Relaxed structures from a DFT study of an adatom of C on free-standing monolayer 2H-MoTe2

They can include metastable forms and reference structures, such as a clean host or a free molecule. Learned potentials proposed many of the starting structures, and made any amorphous part.

A slab (CMo36Te72, net moment 2 μB), relaxed in HSE06:
109
Lattice="21.0747 0 0 -10.5374 18.2512 0 0 0 20" pbc="T T F"
Te 0.09 1.977 8.079
Te 17.474 1.976 8.077
Te -1.755 5.172 8.078
Te 3.522 2.032 8.216
Te 7.026 2.027 8.226
Te 10.535 2.027 8.224
Te 14.039 2.032 8.212
Te 1.766 5.074 8.213
Te 5.275 5.07 8.219
Te 8.78 5.068 8.223
Te 12.287 5.07 8.216
Te 15.798 5.075 8.209
Te -3.52 8.119 8.213
Te 0.009 8.118 8.214
Te 3.516 8.117 8.219
Te 7.025 8.112 8.221
Te 10.536 8.112 8.219
Te 14.047 8.118 8.216
Te -5.269 11.156 8.224
Te -1.756 11.151 8.227
Te 1.757 11.155 8.225
Te 5.267 11.155 8.224
Te 8.781 11.153 8.221
Te 12.295 11.155 8.223
Te -7.023 14.195 8.225
Te -3.512 14.196 8.228
Te 0 14.196 8.227
Te 3.511 14.194 8.225
Te 7.022 14.19 8.219
Te 10.541 14.191 8.219
Te -8.779 17.227 8.216
Te -5.271 17.239 8.229
Te -1.757 17.237 8.228
Te 1.758 17.238 8.227
Te 5.268 17.226 8.213
Te 8.782 17.227 8.212
Mo -1.757 3.042 9.619
Mo 3.503 0.006 10.007
Mo 7.024 0.001 10.014
Mo 10.538 0.002 10.013
Mo 14.06 0.006 10.003
Mo 17.574 0 9.985
Mo 21.064 0 9.987
Mo 5.272 3.045 10.011
Mo 8.781 3.041 10.012
Mo 12.291 3.045 10.007
Mo 1.751 3.052 9.988
Mo 15.811 3.052 9.983
Mo 0.006 6.074 9.986
Mo 3.519 6.087 10.003
Mo 7.026 6.085 10.009
Mo 10.536 6.085 10.007
Mo 14.044 6.087 9.999
Mo 17.556 6.075 9.984
Mo -1.756 9.114 10.004
Mo 1.76 9.126 10.01
Mo 5.271 9.126 10.009
Mo 8.781 9.126 10.007
Mo 12.292 9.126 10.007
Mo 15.802 9.127 10.007
Mo -7.024 12.168 10.012
Mo -3.513 12.166 10.013
Mo 0.001 12.166 10.014
Mo 3.512 12.168 10.013
Mo 7.026 12.166 10.009
Mo 10.537 12.166 10.008
Mo -5.27 15.21 10.014
Mo -1.756 15.209 10.015
Mo 1.758 15.209 10.013
Mo 5.27 15.206 10.009
Mo 8.781 15.202 10.002
Mo 12.292 15.205 10.01
C -1.756 3.042 11.684
Te 3.504 2.037 11.789
Te 7.024 2.029 11.8
Te 10.54 2.03 11.799
Te 14.059 2.037 11.786
Te 1.755 5.07 11.777
Te 5.271 5.075 11.797
Te 8.782 5.072 11.796
Te 12.293 5.074 11.793
Te 15.806 5.07 11.773
Te -3.516 8.099 11.786
Te 0.003 8.099 11.788
Te 3.517 8.111 11.796
Te 7.027 8.113 11.796
Te 10.537 8.112 11.795
Te 14.046 8.11 11.793
Te -1.756 11.143 11.795
Te -5.269 11.151 11.799
Te 1.756 11.152 11.8
Te 5.27 11.153 11.797
Te 8.782 11.152 11.796
Te 12.293 11.152 11.796
Te -7.027 14.196 11.8
Te -3.513 14.195 11.801
Te 0.001 14.195 11.801
Te 3.514 14.197 11.8
Te 7.028 14.192 11.796
Te 10.534 14.192 11.796
Te -8.793 17.24 11.789
Te -5.277 17.242 11.797
Te -1.755 17.238 11.801
Te 1.766 17.243 11.795
Te 5.281 17.241 11.787
Te 8.78 17.239 11.776
Te 0.068 1.989 11.923
Te 17.494 1.99 11.919
Te -1.757 5.148 11.92

A slab (CMo36Te72, charge -1, net moment 3 μB), relaxed in r2SCAN+rVV10:
109
Lattice="21.2375 0 0 -10.6187 18.3922 0 0 0 20" pbc="T T F"
Te -0.018 2.033 7.63
Te 3.546 2.029 7.577
Te 7.082 2.035 7.585
Te 10.618 2.036 7.586
Te 14.154 2.03 7.578
Te 17.717 2.033 7.631
Te -1.769 5.096 7.617
Te 1.761 5.122 7.576
Te 5.303 5.105 7.582
Te 8.85 5.105 7.581
Te 12.396 5.105 7.583
Te 15.938 5.121 7.578
Te -3.532 8.172 7.603
Te -0.006 8.173 7.602
Te 3.534 8.181 7.585
Te 7.076 8.177 7.58
Te 10.623 8.177 7.581
Te 14.165 8.18 7.586
Te -5.304 11.243 7.598
Te -1.769 11.242 7.602
Te 1.766 11.244 7.598
Te 5.302 11.243 7.586
Te 8.85 11.249 7.584
Te 12.397 11.243 7.586
Te -7.078 14.313 7.604
Te -3.538 14.305 7.602
Te 0 14.305 7.602
Te 3.54 14.313 7.604
Te 7.065 14.308 7.579
Te 10.634 14.308 7.579
Te -8.86 17.377 7.618
Te -5.314 17.366 7.603
Te -1.769 17.365 7.599
Te 1.776 17.366 7.604
Te 5.322 17.377 7.619
Te 8.85 17.392 7.632
Mo 1.789 3.077 9.34
Mo 15.91 3.077 9.342
Mo 8.85 15.306 9.343
Mo 7.08 -0.001 9.388
Mo 10.619 -0.001 9.389
Mo -1.769 3.075 9.441
Mo 5.314 3.058 9.373
Mo 8.849 3.062 9.377
Mo 12.386 3.058 9.375
Mo -3.534 6.133 9.4
Mo -0.005 6.134 9.4
Mo 3.535 6.138 9.373
Mo 7.079 6.131 9.371
Mo 10.62 6.131 9.371
Mo 14.164 6.137 9.375
Mo -5.308 9.198 9.388
Mo -1.769 9.204 9.397
Mo 1.77 9.198 9.388
Mo 5.307 9.198 9.377
Mo 8.85 9.197 9.371
Mo 12.392 9.198 9.378
Mo -7.077 12.262 9.389
Mo -3.536 12.264 9.396
Mo -0.002 12.263 9.396
Mo 3.539 12.262 9.389
Mo 7.072 12.263 9.375
Mo 10.628 12.263 9.375
Mo -8.844 15.332 9.402
Mo -5.302 15.324 9.397
Mo -1.769 15.324 9.396
Mo 1.765 15.324 9.398
Mo 5.306 15.331 9.402
Mo -10.609 18.388 9.442
Mo -7.08 18.386 9.401
Mo 3.542 18.387 9.402
Mo 7.072 18.388 9.443
Te 7.078 2.048 11.175
Te 10.621 2.048 11.175
Te 3.529 2.054 11.169
Te 14.17 2.054 11.171
Te -1.769 5.125 11.212
Te 1.773 5.095 11.169
Te 5.307 5.108 11.161
Te 8.849 5.111 11.165
Te 12.392 5.108 11.162
Te 15.926 5.095 11.171
Te -3.542 8.178 11.188
Te 0.004 8.178 11.188
Te 3.542 8.171 11.174
Te 7.081 8.173 11.165
Te 10.618 8.174 11.166
Te 14.157 8.171 11.175
Te -5.311 11.239 11.184
Te -1.769 11.242 11.193
Te 1.773 11.239 11.184
Te 5.314 11.239 11.176
Te 8.85 11.243 11.162
Te 12.385 11.24 11.176
Te -7.077 14.301 11.189
Te -3.537 14.304 11.193
Te -0.001 14.304 11.193
Te 3.539 14.301 11.19
Te 7.094 14.31 11.172
Te 10.606 14.31 11.172
Te -8.835 17.363 11.213
Te -5.304 17.372 11.188
Te -1.769 17.374 11.184
Te 1.766 17.372 11.189
Te 5.297 17.363 11.214
Te -0.047 2.017 11.31
Te 17.747 2.017 11.309
Te 8.85 17.426 11.31
C 19.47 1.023 12.424

A slab (CMo36Te72, charge -1, net moment 3 μB), relaxed in r2SCAN+rVV10:
109
Lattice="21.2375 0 0 -10.6187 18.3922 0 0 0 20" pbc="T T F"
Te 17.71 2.048 7.243
Te 0.014 2.101 7.215
Te 7.03 14.261 7.211
Te 5.311 17.356 7.244
Te 7.079 2.042 7.262
Te 10.623 2.041 7.261
Te 14.173 2.035 7.277
Te 3.531 2.054 7.279
Te -1.769 5.112 7.28
Te 1.773 5.134 7.254
Te 5.309 5.112 7.262
Te 8.852 5.107 7.267
Te 12.393 5.106 7.26
Te 15.932 5.11 7.258
Te -3.539 8.176 7.258
Te -0.005 8.181 7.259
Te 3.531 8.178 7.262
Te 7.077 8.173 7.261
Te 10.62 8.176 7.262
Te 14.16 8.173 7.268
Te -5.305 11.237 7.265
Te -1.77 11.239 7.266
Te 1.76 11.239 7.258
Te 5.288 11.222 7.254
Te 8.836 11.243 7.278
Te 12.39 11.24 7.266
Te -7.061 14.295 7.256
Te -3.534 14.303 7.263
Te -0.002 14.302 7.259
Te 3.535 14.302 7.279
Te 10.63 14.299 7.269
Te -8.834 17.366 7.264
Te -5.308 17.369 7.269
Te -1.767 17.369 7.268
Te 1.771 17.366 7.257
Te 8.896 17.342 7.357
Mo 17.642 0.032 9.043
Mo 3.546 0 9.06
Mo 7.082 0.003 9.058
Mo 10.629 0 9.056
Mo 0.105 0.147 9.057
Mo -1.756 3.046 9.057
Mo 1.748 3.111 9.056
Mo 5.317 3.073 9.056
Mo 8.852 3.058 9.056
Mo 12.389 3.065 9.055
Mo 15.958 3.072 9.054
Mo 0.013 6.148 9.057
Mo 3.539 6.139 9.056
Mo 7.077 6.133 9.055
Mo 10.627 6.131 9.055
Mo 14.163 6.122 9.056
Mo 17.687 6.142 9.057
Mo -5.301 9.194 9.057
Mo -1.772 9.193 9.057
Mo 1.759 9.202 9.056
Mo 5.301 9.19 9.055
Mo 8.845 9.187 9.056
Mo 12.389 9.194 9.057
Mo 3.528 12.241 9.056
Mo -7.069 12.26 9.059
Mo -3.536 12.26 9.058
Mo 0.001 12.263 9.057
Mo 7.028 12.258 9.056
Mo 10.624 12.255 9.059
Mo 8.761 15.161 9.056
Mo -8.805 15.31 9.06
Mo -5.3 15.315 9.059
Mo -1.765 15.32 9.057
Mo 1.754 15.331 9.056
Mo 5.331 15.321 9.056
Mo 3.548 18.362 9.054
Te 8.893 17.342 10.68
Te 14.173 2.035 10.833
Te 3.532 2.057 10.837
Te -1.77 5.111 10.834
Te 5.31 5.113 10.849
Te 8.852 5.108 10.844
Te 3.532 8.178 10.849
Te 7.076 8.173 10.85
Te 10.619 8.175 10.85
Te 14.16 8.171 10.846
Te -1.769 11.239 10.849
Te 8.834 11.242 10.836
Te 3.536 14.303 10.834
Te -5.307 17.369 10.849
Te -1.765 17.37 10.846
Te 7.08 2.044 10.851
Te 10.624 2.042 10.85
Te 17.709 2.039 10.864
Te 0.016 2.105 10.901
Te 1.775 5.135 10.859
Te 12.393 5.105 10.851
Te 15.932 5.106 10.854
Te -3.539 8.176 10.856
Te -0.004 8.181 10.855
Te -5.305 11.236 10.852
Te 1.761 11.239 10.856
Te 5.288 11.221 10.858
Te 12.39 11.239 10.851
Te -7.061 14.295 10.863
Te -3.533 14.302 10.854
Te -0.001 14.303 10.856
Te 7.028 14.257 10.904
Te 10.63 14.298 10.852
Te -8.832 17.366 10.859
Te 1.774 17.368 10.854
Te 5.318 17.361 10.863
C 8.722 17.432 12.789

A slab (CMo36Te72, charge -1, net moment 1 μB), relaxed in r2SCAN+rVV10:
109
Lattice="21.2375 0 0 -10.6187 18.3922 0 0 0 20" pbc="T T F"
Te 17.71 2.049 7.24
Te 0.012 2.103 7.206
Te 7.034 14.265 7.205
Te 5.311 17.357 7.239
Te 7.077 2.044 7.26
Te 10.623 2.042 7.258
Te 14.173 2.035 7.275
Te 3.529 2.054 7.273
Te -1.769 5.113 7.278
Te 1.773 5.131 7.256
Te 5.308 5.113 7.259
Te 8.851 5.108 7.265
Te 12.392 5.107 7.258
Te 15.932 5.111 7.255
Te -3.538 8.177 7.258
Te -0.004 8.182 7.257
Te 3.532 8.179 7.263
Te 7.075 8.173 7.259
Te 10.618 8.176 7.26
Te 14.161 8.173 7.266
Te -5.305 11.237 7.261
Te -1.77 11.24 7.265
Te 1.762 11.239 7.257
Te 5.291 11.226 7.255
Te 8.836 11.244 7.272
Te 12.39 11.24 7.262
Te -7.063 14.296 7.254
Te -3.535 14.303 7.261
Te -0.002 14.303 7.257
Te 3.536 14.303 7.277
Te 10.632 14.298 7.258
Te 8.892 17.346 7.344
Te -8.836 17.363 7.259
Te -5.309 17.369 7.262
Te -1.768 17.37 7.266
Te 1.77 17.367 7.255
Mo 17.64 0.033 9.04
Mo 0.097 0.15 9.044
Mo 8.768 15.168 9.043
Mo 3.546 0 9.053
Mo 7.08 0.002 9.054
Mo 10.628 0.001 9.054
Mo -1.754 3.046 9.053
Mo 1.743 3.101 9.054
Mo 5.313 3.075 9.054
Mo 8.851 3.059 9.053
Mo 12.388 3.066 9.052
Mo 15.959 3.074 9.051
Mo 0.011 6.149 9.056
Mo 3.54 6.138 9.055
Mo 7.076 6.133 9.054
Mo 10.626 6.132 9.053
Mo 14.162 6.123 9.054
Mo 17.686 6.142 9.055
Mo -5.301 9.196 9.055
Mo -1.771 9.194 9.056
Mo 1.759 9.203 9.056
Mo 5.303 9.192 9.055
Mo 8.843 9.189 9.053
Mo 12.388 9.195 9.054
Mo 3.529 12.243 9.055
Mo -7.068 12.26 9.055
Mo -3.538 12.261 9.056
Mo 0.002 12.264 9.056
Mo 7.035 12.267 9.053
Mo 10.622 12.257 9.052
Mo -8.813 15.306 9.054
Mo -5.302 15.318 9.055
Mo -1.765 15.32 9.055
Mo 1.755 15.332 9.054
Mo 5.334 15.323 9.052
Mo 3.548 18.361 9.051
Te 8.892 17.345 10.682
Te 7.077 2.044 10.848
Te 10.624 2.042 10.848
Te 14.174 2.035 10.829
Te 3.53 2.054 10.835
Te -1.77 5.109 10.832
Te 5.309 5.112 10.85
Te 8.851 5.108 10.842
Te 12.392 5.106 10.848
Te 3.533 8.178 10.848
Te 7.076 8.174 10.849
Te 10.617 8.176 10.847
Te 14.159 8.172 10.843
Te -1.77 11.24 10.848
Te 8.835 11.244 10.834
Te 12.388 11.24 10.846
Te 3.539 14.306 10.832
Te 10.625 14.297 10.846
Te -8.839 17.369 10.846
Te -5.31 17.37 10.847
Te -1.767 17.371 10.843
Te 17.71 2.04 10.861
Te 0.01 2.095 10.9
Te 1.773 5.129 10.855
Te 15.931 5.107 10.853
Te -3.539 8.176 10.854
Te -0.004 8.181 10.855
Te -5.306 11.237 10.85
Te 1.763 11.24 10.855
Te 5.294 11.228 10.854
Te -7.065 14.297 10.857
Te -3.535 14.304 10.85
Te -0.001 14.304 10.854
Te 7.04 14.271 10.899
Te 1.773 17.369 10.852
Te 5.318 17.362 10.86
C 8.743 17.419 12.795

A slab (CMo36Te72, charge -1, net moment 1 μB), relaxed in r2SCAN+rVV10:
109
Lattice="21.2375 0 0 -10.6187 18.3922 0 0 0 20" pbc="T T F"
Te 0.161 1.771 8.033
Te -1.928 5.389 8.033
Te 3.613 1.961 8.183
Te 5.264 5.077 8.232
Te 3.487 8.155 8.232
Te -0.037 8.283 8.183
Te 7.095 2.02 8.267
Te 10.632 2.038 8.269
Te 14.207 2.061 8.29
Te 1.632 5.033 8.297
Te 8.827 5.096 8.259
Te 12.367 5.099 8.297
Te 15.877 5.107 8.289
Te 7.044 8.157 8.265
Te 10.595 8.166 8.278
Te 14.131 8.183 8.298
Te -3.599 8.265 8.273
Te 5.284 11.231 8.259
Te 8.827 11.228 8.278
Te 12.37 11.232 8.3
Te -5.335 11.26 8.294
Te -1.795 11.286 8.273
Te 1.755 11.269 8.267
Te -7.077 14.277 8.294
Te -3.537 14.309 8.286
Te 0.003 14.328 8.27
Te 3.539 14.324 8.269
Te 7.057 14.296 8.297
Te 10.61 14.281 8.298
Te -8.803 17.277 8.273
Te -5.284 17.33 8.273
Te 8.819 17.331 8.289
Te -1.751 17.366 8.27
Te 1.804 17.393 8.308
Te 5.346 17.408 8.29
Te 17.972 2.204 8.547
Mo -0.963 3.535 9.661
Mo 1.827 2.843 9.98
Mo 5.292 3.031 10.036
Mo 3.489 6.104 10.008
Mo 7.032 6.095 10.04
Mo -0.167 6.296 9.98
Mo 1.729 9.202 10.036
Mo 5.253 9.178 10.04
Mo 10.614 0.009 10.073
Mo 14.206 0.031 10.093
Mo 12.384 3.039 10.081
Mo 8.853 3.058 10.058
Mo 15.883 3.119 10.132
Mo 10.575 6.124 10.069
Mo 14.124 6.143 10.09
Mo 17.592 6.221 10.055
Mo -1.774 9.243 10.054
Mo 8.817 9.181 10.063
Mo 12.354 9.188 10.086
Mo 15.894 9.236 10.096
Mo 7.049 12.232 10.069
Mo 10.592 12.24 10.086
Mo -3.557 12.278 10.085
Mo -0.016 12.291 10.064
Mo 3.533 12.273 10.058
Mo 14.145 12.257 10.098
Mo -5.306 15.308 10.085
Mo -1.761 15.335 10.075
Mo 1.773 15.323 10.073
Mo 5.281 15.34 10.081
Mo 8.84 15.296 10.09
Mo 12.403 15.281 10.096
Mo 7.101 18.331 10.132
Mo 10.642 18.259 10.055
Mo -7.043 18.369 10.054
Mo -3.525 18.368 10.064
C 19.429 3.046 11.367
Te 1.637 5.035 11.676
Te 7.071 2.037 11.837
Te 5.236 5.087 11.819
Te 3.481 8.126 11.819
Te 7.023 8.145 11.829
Te 1.758 11.24 11.837
Te 0.041 1.929 11.872
Te 3.561 2.007 11.865
Te 10.605 2.042 11.871
Te 14.14 2.055 11.915
Te 8.8 5.099 11.851
Te 12.348 5.101 11.862
Te -1.851 5.207 11.873
Te 15.892 5.157 11.891
Te -3.555 8.233 11.873
Te -0.023 8.215 11.866
Te 10.575 8.16 11.868
Te 14.123 8.185 11.883
Te 5.273 11.207 11.851
Te 8.812 11.213 11.868
Te 12.361 11.227 11.881
Te -5.322 11.26 11.896
Te -1.775 11.265 11.865
Te -7.071 14.288 11.896
Te -3.529 14.314 11.879
Te 0.004 14.316 11.872
Te 3.529 14.298 11.871
Te 7.05 14.278 11.862
Te 10.608 14.273 11.883
Te -8.808 17.331 11.873
Te 8.87 17.319 11.891
Te -5.293 17.357 11.865
Te -1.761 17.372 11.872
Te 1.784 17.381 11.853
Te 5.307 17.354 11.915
Te 17.636 2.011 11.967

A slab (CMo36Te72, charge -2), relaxed in r2SCAN+rVV10:
109
Lattice="21.2375 0 0 -10.6187 18.3922 0 0 0 20" pbc="T T F"
Te 0.046 2.103 7.822
Te -8.811 17.322 8.042
Te 7.054 2.023 8.134
Te 10.601 2.032 8.137
Te 14.139 2.042 8.124
Te 1.756 5.101 8.14
Te 5.286 5.088 8.142
Te 15.901 5.128 8.121
Te -3.543 8.192 8.121
Te -0.014 8.156 8.142
Te 10.614 8.17 8.143
Te 1.777 11.241 8.149
Te 5.316 11.247 8.146
Te 12.394 11.241 8.147
Te -5.307 11.252 8.147
Te -3.528 14.301 8.143
Te 0.015 14.307 8.14
Te 7.107 14.326 8.144
Te 10.626 14.294 8.127
Te -5.292 17.35 8.104
Te 5.349 17.407 8.133
Te 8.88 17.384 8.084
Te 3.461 2.023 8.248
Te 17.746 2.123 8.221
Te 8.829 5.092 8.163
Te 12.376 5.098 8.156
Te 3.525 8.169 8.167
Te 7.067 8.166 8.153
Te 14.163 8.184 8.169
Te -1.761 11.234 8.168
Te 8.846 11.238 8.156
Te -7.074 14.311 8.16
Te 3.565 14.321 8.157
Te -1.77 17.364 8.159
Te 1.788 17.377 8.155
Te -1.808 5.029 8.272
Mo 0.09 0.188 9.634
Mo 10.624 0.003 9.939
Mo 14.187 0.016 9.937
Mo 17.744 0.01 9.921
Mo -1.43 2.819 9.944
Mo 8.829 3.026 9.94
Mo 12.365 3.033 9.938
Mo 1.512 3.08 9.948
Mo 5.34 3.068 9.943
Mo 15.818 3.133 9.935
Mo 0.044 6.145 9.947
Mo 3.538 6.112 9.948
Mo 7.048 6.122 9.943
Mo 10.608 6.133 9.939
Mo 14.15 6.123 9.941
Mo 17.576 6.213 9.949
Mo -5.279 9.222 9.945
Mo -1.779 9.172 9.946
Mo 1.744 9.201 9.944
Mo 5.308 9.209 9.943
Mo 8.848 9.183 9.941
Mo 12.371 9.203 9.941
Mo -7.076 12.263 9.945
Mo -3.541 12.271 9.943
Mo 0.021 12.276 9.942
Mo 3.554 12.263 9.941
Mo 7.078 12.279 9.941
Mo 10.628 12.261 9.939
Mo -5.278 15.344 9.936
Mo -1.756 15.309 9.94
Mo 1.776 15.33 9.939
Mo 8.903 15.323 9.93
Mo 12.356 15.319 9.934
Mo 5.344 15.361 9.935
Mo -7.065 18.245 9.924
Mo -3.564 18.382 9.938
Te 3.456 2.013 11.632
Te -1.806 5.037 11.632
C 0.096 0.139 11.716
Te 7.058 2.023 11.747
Te 10.603 2.032 11.74
Te 14.14 2.043 11.75
Te 17.736 2.118 11.651
Te 5.291 5.087 11.748
Te 8.832 5.091 11.717
Te 12.374 5.096 11.723
Te -0.012 8.16 11.75
Te 3.527 8.173 11.723
Te 7.069 8.167 11.732
Te 10.614 8.168 11.738
Te 14.16 8.182 11.716
Te -1.76 11.238 11.719
Te 1.778 11.244 11.736
Te 5.316 11.249 11.738
Te 8.848 11.237 11.724
Te 12.39 11.239 11.736
Te -5.306 11.254 11.742
Te -7.073 14.321 11.721
Te -3.529 14.306 11.737
Te 0.016 14.309 11.74
Te 3.568 14.325 11.72
Te 7.107 14.335 11.727
Te 10.627 14.289 11.742
Te -1.771 17.364 11.719
Te 1.79 17.378 11.722
Te 5.36 17.408 11.729
Te 1.759 5.113 11.76
Te 15.894 5.122 11.762
Te -3.544 8.196 11.773
Te -5.3 17.353 11.761
Te 8.877 17.393 11.785
Te -8.781 17.317 11.868
Te 0.03 2.179 12.178

A slab (CMo36Te72, charge -2, net moment 2 μB), relaxed in r2SCAN+rVV10:
109
Lattice="21.2375 0 0 -10.6187 18.3922 0 0 0 20" pbc="T T F"
Te -8.71 17.091 8.005
Te -0.131 2.298 8.066
Te 1.76 5.195 8.22
Te 5.271 5.165 8.201
Te -5.221 17.262 8.207
Te 7.013 1.992 8.294
Te 10.594 2.027 8.282
Te 14.143 2.033 8.322
Te 17.66 2.041 8.318
Te 8.808 5.095 8.292
Te 12.366 5.097 8.307
Te 15.911 5.114 8.325
Te -1.808 5.189 8.3
Te -3.553 8.188 8.321
Te -0.008 8.21 8.299
Te 3.531 8.217 8.292
Te 7.067 8.193 8.282
Te 10.602 8.167 8.301
Te 14.148 8.164 8.324
Te -5.3 11.212 8.32
Te -1.753 11.235 8.313
Te 8.831 11.242 8.316
Te 12.383 11.217 8.323
Te 1.785 11.264 8.294
Te 5.317 11.27 8.293
Te -7.032 14.213 8.295
Te -3.494 14.256 8.302
Te 0.036 14.292 8.294
Te 3.583 14.329 8.331
Te 7.117 14.347 8.313
Te 10.594 14.271 8.32
Te -1.728 17.326 8.27
Te 1.79 17.364 8.301
Te 5.361 17.388 8.315
Te 3.462 1.925 8.36
Te 9.117 17.527 8.579
Mo 0.819 0.431 9.695
Mo 1.628 3.197 10.007
Mo 5.276 3.198 10.023
Mo -7.059 18.054 10.005
Mo 8.814 3.034 10.061
Mo 12.349 3.049 10.093
Mo 15.902 3.075 10.115
Mo 19.38 3.149 10.082
Mo 7.017 6.144 10.061
Mo 10.586 6.122 10.085
Mo 14.131 6.12 10.109
Mo -3.558 6.162 10.12
Mo 0.015 6.169 10.079
Mo 3.528 6.152 10.058
Mo -1.77 9.203 10.11
Mo 1.761 9.231 10.089
Mo 5.311 9.224 10.082
Mo 8.83 9.186 10.093
Mo 12.369 9.173 10.109
Mo 15.923 9.188 10.121
Mo -3.521 12.23 10.109
Mo 10.609 12.227 10.112
Mo 14.175 12.215 10.117
Mo 0.025 12.264 10.101
Mo 3.552 12.263 10.099
Mo 7.059 12.282 10.106
Mo 12.415 15.223 10.075
Mo -5.265 15.277 10.074
Mo -1.722 15.303 10.088
Mo 1.779 15.327 10.1
Mo 5.36 15.358 10.121
Mo -3.515 18.274 10.059
Mo 0 18.378 10.082
Mo 3.544 18.368 10.107
Mo 17.65 0.051 10.161
Mo 8.862 15.265 10.158
C 10.583 18.361 11.412
Te 3.481 1.935 11.661
Te 6.983 2.004 11.797
Te 8.787 5.082 11.844
Te 10.564 2.032 11.874
Te 14.122 2.037 11.888
Te -0.053 2.126 11.897
Te 17.674 2.092 11.916
Te 1.776 5.13 11.878
Te 5.268 5.128 11.888
Te 12.344 5.092 11.884
Te 15.902 5.118 11.905
Te -1.766 5.161 11.897
Te -3.541 8.189 11.916
Te 0.011 8.19 11.89
Te 3.536 8.186 11.859
Te 7.056 8.165 11.874
Te 10.587 8.151 11.89
Te 14.138 8.159 11.903
Te -5.295 11.223 11.915
Te -1.746 11.24 11.902
Te 5.307 11.242 11.897
Te 8.826 11.223 11.892
Te 12.382 11.209 11.904
Te 1.785 11.251 11.899
Te -7.037 14.267 11.892
Te -3.506 14.284 11.882
Te 0.024 14.299 11.899
Te 3.562 14.317 11.883
Te 7.078 14.291 11.945
Te 10.649 14.26 11.905
Te -8.824 17.252 11.947
Te -5.274 17.305 11.889
Te -1.753 17.345 11.882
Te 1.761 17.369 11.889
Te 5.292 17.381 11.944
Te 8.779 17.337 11.995

A slab (CMo36Te72), relaxed in r2SCAN+rVV10:
109
Lattice="21.2375 0 0 -10.6187 18.3922 0 0 0 20" pbc="T T F"
Te -1.767 5.149 8.145
Te -8.813 17.351 8.149
Te 5.278 17.351 8.15
Te 3.551 2.033 8.207
Te 7.086 2.045 8.199
Te 10.617 2.045 8.199
Te 14.151 2.033 8.207
Te 0.037 2.064 8.219
Te 17.665 2.064 8.22
Te 1.767 5.124 8.206
Te 5.31 5.109 8.207
Te 8.851 5.112 8.201
Te 12.393 5.109 8.206
Te 15.936 5.124 8.205
Te -3.538 8.184 8.206
Te 0.005 8.184 8.206
Te 3.545 8.18 8.2
Te 7.083 8.176 8.203
Te 10.62 8.176 8.202
Te 14.158 8.181 8.199
Te -5.304 11.244 8.2
Te -1.766 11.247 8.198
Te 1.772 11.244 8.202
Te 5.311 11.238 8.203
Te 8.851 11.245 8.212
Te 12.393 11.239 8.202
Te -7.071 14.302 8.21
Te -3.533 14.305 8.199
Te 0 14.305 8.199
Te 3.538 14.302 8.212
Te 7.067 14.304 8.212
Te 10.635 14.304 8.211
Te 8.851 17.33 8.224
Te -5.3 17.369 8.209
Te -1.767 17.369 8.201
Te 1.766 17.369 8.209
Mo 7.09 0.005 9.997
Mo 10.614 0.005 9.997
C 19.469 1.023 10.002
Mo 1.803 3.085 9.999
Mo 5.319 3.059 9.997
Mo 8.851 3.068 9.996
Mo 12.383 3.06 9.996
Mo 15.899 3.086 9.999
Mo -1.767 3.186 9.999
Mo -3.511 6.133 9.996
Mo -0.024 6.133 9.997
Mo 3.539 6.142 9.997
Mo 7.083 6.133 9.996
Mo 10.62 6.133 9.996
Mo 14.164 6.143 9.996
Mo -5.313 9.203 9.995
Mo -1.767 9.211 9.995
Mo 1.779 9.203 9.997
Mo 5.313 9.197 9.999
Mo 8.851 9.196 9.999
Mo 12.39 9.197 9.997
Mo -7.075 12.254 9.998
Mo -3.534 12.265 9.996
Mo 0.001 12.265 9.997
Mo 3.542 12.254 10
Mo 7.071 12.26 10.002
Mo 10.632 12.261 10.001
Mo -5.295 15.322 9.998
Mo -1.767 15.325 9.997
Mo 1.762 15.323 9.999
Mo 8.851 15.291 10.005
Mo -8.834 15.351 10.002
Mo 5.299 15.351 10.003
Mo -10.513 18.334 10.003
Mo 6.978 18.334 10.003
Mo -7.089 18.37 9.999
Mo 3.555 18.371 10
Te 3.553 2.034 11.789
Te 7.087 2.045 11.794
Te 10.616 2.046 11.794
Te 14.15 2.035 11.79
Te 0.039 2.067 11.781
Te 17.664 2.068 11.781
Te 1.767 5.126 11.789
Te 5.31 5.109 11.786
Te 8.852 5.111 11.791
Te 12.393 5.11 11.786
Te 15.935 5.127 11.788
Te -1.768 5.152 11.849
Te -3.538 8.185 11.784
Te 0.003 8.185 11.785
Te 3.544 8.179 11.794
Te 7.083 8.174 11.793
Te 10.621 8.174 11.792
Te 14.16 8.18 11.793
Te -5.303 11.242 11.792
Te -1.767 11.246 11.793
Te 1.769 11.242 11.794
Te 5.309 11.236 11.798
Te 8.852 11.242 11.79
Te 12.395 11.236 11.796
Te -7.068 14.301 11.788
Te -3.532 14.304 11.795
Te -0.002 14.304 11.796
Te 3.534 14.301 11.79
Te 7.066 14.302 11.795
Te 10.637 14.302 11.795
Te 8.851 17.331 11.784
Te -5.298 17.369 11.787
Te -1.767 17.369 11.793
Te 1.764 17.369 11.788
Te -8.81 17.352 11.854
Te 5.275 17.353 11.855
